Relaxed structures from a DFT study of NiF adsorbed on Ni/Si-terminated NiSi(111)

They can include metastable forms and reference structures, such as a clean host or a free molecule. Learned potentials proposed many of the starting structures, and made any amorphous part.

A slab (FNi43Si48), relaxed in rev-vdW-DF2 with the first 51 atoms held:
92
Lattice="12.2077 0 0 -3.6401 9.4845 0 0 0 22.5" pbc="T T F"
Si 10.925 0.632 6
Si 5.643 3.794 6
Si 0.36 6.955 6
Ni 10.224 2.833 6.214
Ni 4.942 5.995 6.214
Ni -0.341 9.156 6.214
Si 5.426 0.475 6.349
Si 0.144 3.637 6.349
Si 7.069 6.798 6.349
Si 1.746 1.488 6.425
Si 8.671 4.65 6.425
Si 3.389 7.811 6.425
Ni 3.874 2.291 6.56
Ni -1.409 5.453 6.56
Ni 5.516 8.614 6.56
Si 8.455 1.331 6.774
Si 3.172 4.492 6.774
Si -2.11 7.654 6.774
Ni 6.365 2.25 7.511
Ni 1.083 5.412 7.511
Ni 8.008 8.573 7.511
Ni -0.119 1.743 7.78
Ni 6.806 4.905 7.78
Ni 1.523 8.066 7.78
Si 9.998 2.662 8.517
Si 4.716 5.824 8.517
Si -0.567 8.985 8.517
Ni 2.372 1.702 8.731
Ni 9.297 4.863 8.731
Ni 4.015 8.025 8.731
Si 6.102 0.357 8.942
Si 4.499 2.505 8.866
Si 0.82 3.518 8.942
Si -0.783 5.667 8.866
Si 7.745 6.68 8.942
Si 6.142 8.828 8.866
Ni 8.229 1.16 9.077
Ni 2.947 4.321 9.077
Ni -2.336 7.483 9.077
Si 0.603 0.2 9.291
Si 7.528 3.361 9.291
Si 2.246 6.522 9.291
Ni 10.721 1.119 10.028
Ni 5.438 4.28 10.028
Ni 0.156 7.441 10.028
Ni 4.236 0.612 10.297
Ni -1.046 3.773 10.297
Ni 5.879 6.934 10.297
Si 2.147 1.531 11.033
Si 9.072 4.692 11.033
Si 3.789 7.854 11.033
Ni 6.695 0.559 11.246
Ni 1.443 3.724 11.226
Ni 8.342 6.883 11.251
Si 8.823 1.307 11.412
Si 3.575 4.503 11.406
Si -1.711 7.707 11.379
Si 5.185 2.372 11.52
Si -0.105 5.526 11.477
Si 6.788 8.688 11.506
Ni 7.332 3.175 11.581
Ni 2.011 6.334 11.58
Ni -3.275 9.481 11.561
Si -0.262 2.21 11.778
Si 1.294 8.546 11.803
Si 6.585 5.367 11.854
Ni 9.882 3.031 12.357
Ni 4.435 6.294 12.56
Ni -0.837 9.481 12.562
Ni -1.99 5.857 12.742
Ni 3.248 2.629 12.843
Ni 4.872 8.959 12.861
Si 6.485 0.324 13.643
Si 1.184 3.485 13.63
Ni 8.55 4.466 13.737
Ni 0.328 5.681 13.745
Si 8.182 6.728 13.706
Ni 7.294 8.906 13.75
Ni 5.607 2.532 13.807
Si 0.873 0.108 13.927
Si 2.476 6.355 13.948
Si 9.416 1.358 14.014
Ni -0.55 1.923 13.98
Si 4.098 4.412 14.047
Ni 6.252 5.068 14.05
Si -1.124 7.601 14.021
Ni 1.09 8.208 13.997
Si -1.339 4.096 14.212
Si 5.763 7.286 14.226
Si 4.1 0.917 14.274
Si 7.564 2.802 14.842
F 7.541 2.73 16.464

A slab (FNi43Si48), relaxed in rev-vdW-DF2 with the first 51 atoms held:
92
Lattice="12.2077 0 0 -3.6401 9.4845 0 0 0 22.5" pbc="T T F"
Si 10.925 0.632 6
Si 5.643 3.794 6
Si 0.36 6.955 6
Ni 10.224 2.833 6.214
Ni 4.942 5.995 6.214
Ni -0.341 9.156 6.214
Si 5.426 0.475 6.349
Si 0.144 3.637 6.349
Si 7.069 6.798 6.349
Si 1.746 1.488 6.425
Si 8.671 4.65 6.425
Si 3.389 7.811 6.425
Ni 3.874 2.291 6.56
Ni -1.409 5.453 6.56
Ni 5.516 8.614 6.56
Si 8.455 1.331 6.774
Si 3.172 4.492 6.774
Si -2.11 7.654 6.774
Ni 6.365 2.25 7.511
Ni 1.083 5.412 7.511
Ni 8.008 8.573 7.511
Ni -0.119 1.743 7.78
Ni 6.806 4.905 7.78
Ni 1.523 8.066 7.78
Si 9.998 2.662 8.517
Si 4.716 5.824 8.517
Si -0.567 8.985 8.517
Ni 2.372 1.702 8.731
Ni 9.297 4.863 8.731
Ni 4.015 8.025 8.731
Si 6.102 0.357 8.942
Si 4.499 2.505 8.866
Si 0.82 3.518 8.942
Si -0.783 5.667 8.866
Si 7.745 6.68 8.942
Si 6.142 8.828 8.866
Ni 8.229 1.16 9.077
Ni 2.947 4.321 9.077
Ni -2.336 7.483 9.077
Si 0.603 0.2 9.291
Si 7.528 3.361 9.291
Si 2.246 6.522 9.291
Ni 10.721 1.119 10.028
Ni 5.438 4.28 10.028
Ni 0.156 7.441 10.028
Ni 4.236 0.612 10.297
Ni -1.046 3.773 10.297
Ni 5.879 6.934 10.297
Si 2.147 1.531 11.033
Si 9.072 4.692 11.033
Si 3.789 7.854 11.033
Ni 1.438 3.719 11.243
Ni 8.372 6.885 11.223
Ni 6.703 0.565 11.27
Si 8.855 1.338 11.415
Si 5.172 2.386 11.444
Si 3.58 4.517 11.41
Si -0.109 5.534 11.446
Si -1.701 7.691 11.432
Si 6.819 8.688 11.497
Ni 0.39 0.011 11.599
Ni 7.313 3.171 11.568
Ni 2.033 6.328 11.566
Si -0.332 2.225 11.798
Si 6.618 5.391 11.79
Si 1.316 8.543 11.796
Ni 9.757 3.139 12.542
Ni 4.504 6.308 12.534
Ni -0.811 9.472 12.602
Ni 3.301 2.627 12.822
Ni -1.996 5.738 12.837
Ni 4.921 8.927 12.856
Ni 5.754 2.54 13.65
Si 1.275 3.362 13.642
Ni 0.52 5.615 13.646
Si 8.213 6.626 13.634
Si 6.541 0.279 13.674
Ni 7.361 8.855 13.728
Si 7.87 3.235 13.932
Si 2.621 6.385 13.923
Si 0.873 0.198 13.982
Si 9.451 1.232 14.024
Ni -0.589 1.903 13.991
Si 4.237 4.398 14.009
Ni 6.437 5.036 13.98
Si -0.975 7.345 13.984
Ni 1.164 8.182 13.997
Si -1.071 4.092 14.23
Si 4.215 1.014 14.258
Si 5.849 7.23 14.251
Ni -1.041 9.089 15.202
F 3.81 1.246 15.899

A slab (FNi43Si48), relaxed in rev-vdW-DF2 with the first 51 atoms held:
92
Lattice="12.2077 0 0 -3.6401 9.4845 0 0 0 22.5" pbc="T T F"
Si 10.925 0.632 6
Si 5.643 3.794 6
Si 0.36 6.955 6
Ni 10.224 2.833 6.214
Ni 4.942 5.995 6.214
Ni -0.341 9.156 6.214
Si 5.426 0.475 6.349
Si 0.144 3.637 6.349
Si 7.069 6.798 6.349
Si 1.746 1.488 6.425
Si 8.671 4.65 6.425
Si 3.389 7.811 6.425
Ni 3.874 2.291 6.56
Ni -1.409 5.453 6.56
Ni 5.516 8.614 6.56
Si 8.455 1.331 6.774
Si 3.172 4.492 6.774
Si -2.11 7.654 6.774
Ni 6.365 2.25 7.511
Ni 1.083 5.412 7.511
Ni 8.008 8.573 7.511
Ni -0.119 1.743 7.78
Ni 6.806 4.905 7.78
Ni 1.523 8.066 7.78
Si 9.998 2.662 8.517
Si 4.716 5.824 8.517
Si -0.567 8.985 8.517
Ni 2.372 1.702 8.731
Ni 9.297 4.863 8.731
Ni 4.015 8.025 8.731
Si 6.102 0.357 8.942
Si 4.499 2.505 8.866
Si 0.82 3.518 8.942
Si -0.783 5.667 8.866
Si 7.745 6.68 8.942
Si 6.142 8.828 8.866
Ni 8.229 1.16 9.077
Ni 2.947 4.321 9.077
Ni -2.336 7.483 9.077
Si 0.603 0.2 9.291
Si 7.528 3.361 9.291
Si 2.246 6.522 9.291
Ni 10.721 1.119 10.028
Ni 5.438 4.28 10.028
Ni 0.156 7.441 10.028
Ni 4.236 0.612 10.297
Ni -1.046 3.773 10.297
Ni 5.879 6.934 10.297
Si 2.147 1.531 11.033
Si 9.072 4.692 11.033
Si 3.789 7.854 11.033
Ni 1.439 3.726 11.237
Ni 8.364 6.883 11.222
Ni 6.708 0.565 11.274
Si 8.861 1.339 11.419
Si 5.199 2.388 11.415
Si 3.581 4.523 11.411
Si -1.705 7.687 11.419
Si -0.127 5.538 11.493
Si 6.815 8.69 11.507
Ni 0.385 0.02 11.586
Ni 7.327 3.175 11.573
Ni 2.017 6.321 11.562
Si -0.317 2.228 11.808
Si 6.601 5.394 11.798
Si 1.321 8.535 11.776
Ni 9.776 3.148 12.539
Ni 4.437 6.288 12.638
Ni -0.815 9.472 12.6
Ni 3.339 2.585 12.71
Ni -2.028 5.797 12.853
Ni 4.917 8.941 12.869
Ni 5.772 2.503 13.629
Si 1.192 3.576 13.584
Si 8.175 6.65 13.622
Si 6.517 0.246 13.67
Ni 0.399 5.768 13.726
Ni 7.347 8.888 13.741
Si 7.879 3.232 13.935
Si 2.527 6.529 13.908
Si 0.908 0.102 13.966
Si 9.49 1.264 14.037
Ni -0.516 1.923 14.016
Si 4.255 4.321 14.044
Ni 6.425 5.037 13.989
Si -1.135 7.596 14.031
Ni 1.06 8.247 13.958
Si 4.17 1 14.241
Si -1.145 4.13 14.268
Si 5.84 7.256 14.277
Ni 2.72 2.988 14.997
F 3.769 1.163 15.868

A slab (FNi43Si48), relaxed in rev-vdW-DF2 with the first 51 atoms held:
92
Lattice="12.2077 0 0 -3.6401 9.4845 0 0 0 22.5" pbc="T T F"
Si 10.925 0.632 6
Si 5.643 3.794 6
Si 0.36 6.955 6
Ni 10.224 2.833 6.214
Ni 4.942 5.995 6.214
Ni -0.341 9.156 6.214
Si 5.426 0.475 6.349
Si 0.144 3.637 6.349
Si 7.069 6.798 6.349
Si 1.746 1.488 6.425
Si 8.671 4.65 6.425
Si 3.389 7.811 6.425
Ni 3.874 2.291 6.56
Ni -1.409 5.453 6.56
Ni 5.516 8.614 6.56
Si 8.455 1.331 6.774
Si 3.172 4.492 6.774
Si -2.11 7.654 6.774
Ni 6.365 2.25 7.511
Ni 1.083 5.412 7.511
Ni 8.008 8.573 7.511
Ni -0.119 1.743 7.78
Ni 6.806 4.905 7.78
Ni 1.523 8.066 7.78
Si 9.998 2.662 8.517
Si 4.716 5.824 8.517
Si -0.567 8.985 8.517
Ni 2.372 1.702 8.731
Ni 9.297 4.863 8.731
Ni 4.015 8.025 8.731
Si 6.102 0.357 8.942
Si 4.499 2.505 8.866
Si 0.82 3.518 8.942
Si -0.783 5.667 8.866
Si 7.745 6.68 8.942
Si 6.142 8.828 8.866
Ni 8.229 1.16 9.077
Ni 2.947 4.321 9.077
Ni -2.336 7.483 9.077
Si 0.603 0.2 9.291
Si 7.528 3.361 9.291
Si 2.246 6.522 9.291
Ni 10.721 1.119 10.028
Ni 5.438 4.28 10.028
Ni 0.156 7.441 10.028
Ni 4.236 0.612 10.297
Ni -1.046 3.773 10.297
Ni 5.879 6.934 10.297
Si 2.147 1.531 11.033
Si 9.072 4.692 11.033
Si 3.789 7.854 11.033
Ni 1.436 3.719 11.233
Ni 8.371 6.882 11.232
Ni 6.707 0.564 11.265
Si 8.855 1.333 11.409
Si 5.18 2.381 11.448
Si 3.574 4.51 11.406
Si -1.697 7.697 11.434
Si -0.116 5.541 11.472
Si 6.818 8.689 11.48
Ni 0.389 0.012 11.599
Ni 7.317 3.17 11.572
Ni 2.021 6.334 11.575
Si -0.316 2.225 11.796
Si 6.609 5.386 11.789
Si 1.304 8.546 11.774
Ni 9.778 3.122 12.526
Ni 4.488 6.293 12.531
Ni -0.814 9.469 12.663
Ni 3.337 2.638 12.807
Ni -1.998 5.755 12.838
Ni 4.924 8.926 12.846
Si 1.266 3.52 13.625
Si 8.192 6.608 13.627
Si 6.541 0.244 13.656
Ni 5.766 2.503 13.657
Ni 0.437 5.681 13.711
Ni 7.306 8.822 13.721
Si 7.887 3.188 13.929
Si 2.589 6.333 13.935
Ni 1.155 8.152 13.937
Si 9.49 1.23 14.028
Ni -0.532 1.855 13.985
Si 4.253 4.386 14.037
Ni 6.451 5.003 13.981
Si -1.056 7.51 14.02
Si -2.793 9.36 14.031
Si -1.104 4.063 14.24
Si 5.813 7.195 14.248
Si 4.242 0.952 14.324
Ni 1.984 1.654 14.568
F 4.045 0.967 15.966

A slab (FNi43Si48), relaxed in rev-vdW-DF2 with the first 51 atoms held:
92
Lattice="12.2077 0 0 -3.6401 9.4845 0 0 0 22.5" pbc="T T F"
Si 10.925 0.632 6
Si 5.643 3.794 6
Si 0.36 6.955 6
Ni 10.224 2.833 6.214
Ni 4.942 5.995 6.214
Ni -0.341 9.156 6.214
Si 5.426 0.475 6.349
Si 0.144 3.637 6.349
Si 7.069 6.798 6.349
Si 1.746 1.488 6.425
Si 8.671 4.65 6.425
Si 3.389 7.811 6.425
Ni 3.874 2.291 6.56
Ni -1.409 5.453 6.56
Ni 5.516 8.614 6.56
Si 8.455 1.331 6.774
Si 3.172 4.492 6.774
Si -2.11 7.654 6.774
Ni 6.365 2.25 7.511
Ni 1.083 5.412 7.511
Ni 8.008 8.573 7.511
Ni -0.119 1.743 7.78
Ni 6.806 4.905 7.78
Ni 1.523 8.066 7.78
Si 9.998 2.662 8.517
Si 4.716 5.824 8.517
Si -0.567 8.985 8.517
Ni 2.372 1.702 8.731
Ni 9.297 4.863 8.731
Ni 4.015 8.025 8.731
Si 6.102 0.357 8.942
Si 4.499 2.505 8.866
Si 0.82 3.518 8.942
Si -0.783 5.667 8.866
Si 7.745 6.68 8.942
Si 6.142 8.828 8.866
Ni 8.229 1.16 9.077
Ni 2.947 4.321 9.077
Ni -2.336 7.483 9.077
Si 0.603 0.2 9.291
Si 7.528 3.361 9.291
Si 2.246 6.522 9.291
Ni 10.721 1.119 10.028
Ni 5.438 4.28 10.028
Ni 0.156 7.441 10.028
Ni 4.236 0.612 10.297
Ni -1.046 3.773 10.297
Ni 5.879 6.934 10.297
Si 2.147 1.531 11.033
Si 9.072 4.692 11.033
Si 3.789 7.854 11.033
Ni 6.73 0.567 11.244
Ni 1.436 3.717 11.247
Ni 8.366 6.887 11.23
Si 8.864 1.374 11.426
Si 3.574 4.493 11.412
Si -1.705 7.676 11.41
Si 5.187 2.367 11.485
Si -0.098 5.531 11.47
Si 6.82 8.702 11.461
Ni 0.382 0.021 11.574
Ni 7.32 3.176 11.579
Ni 2.034 6.33 11.574
Si -0.351 2.235 11.798
Si 6.619 5.38 11.775
Si 1.329 8.547 11.786
Ni 4.502 6.279 12.516
Ni -0.79 9.459 12.539
Ni 9.721 3.144 12.647
Ni -1.961 5.79 12.801
Ni 4.939 8.885 12.814
Ni 3.302 2.605 12.855
Si 6.577 0.273 13.638
Si 1.257 3.407 13.648
Si 8.214 6.664 13.635
Ni 5.716 2.497 13.737
Ni 0.477 5.662 13.691
Ni 7.362 8.829 13.704
Si 0.936 0.006 13.938
Ni 6.481 4.981 13.946
Si 2.616 6.331 13.93
Si 9.501 1.166 13.975
Ni -0.495 1.84 13.97
Si 4.269 4.392 14.019
Si -1.03 7.556 14.034
Ni 1.179 8.163 13.976
Si 4.203 0.877 14.232
Si 5.841 7.189 14.225
Si 7.807 2.934 14.344
Si -1.067 4.096 14.299
Ni 9.02 4.834 14.659
F 8.145 3.225 15.989
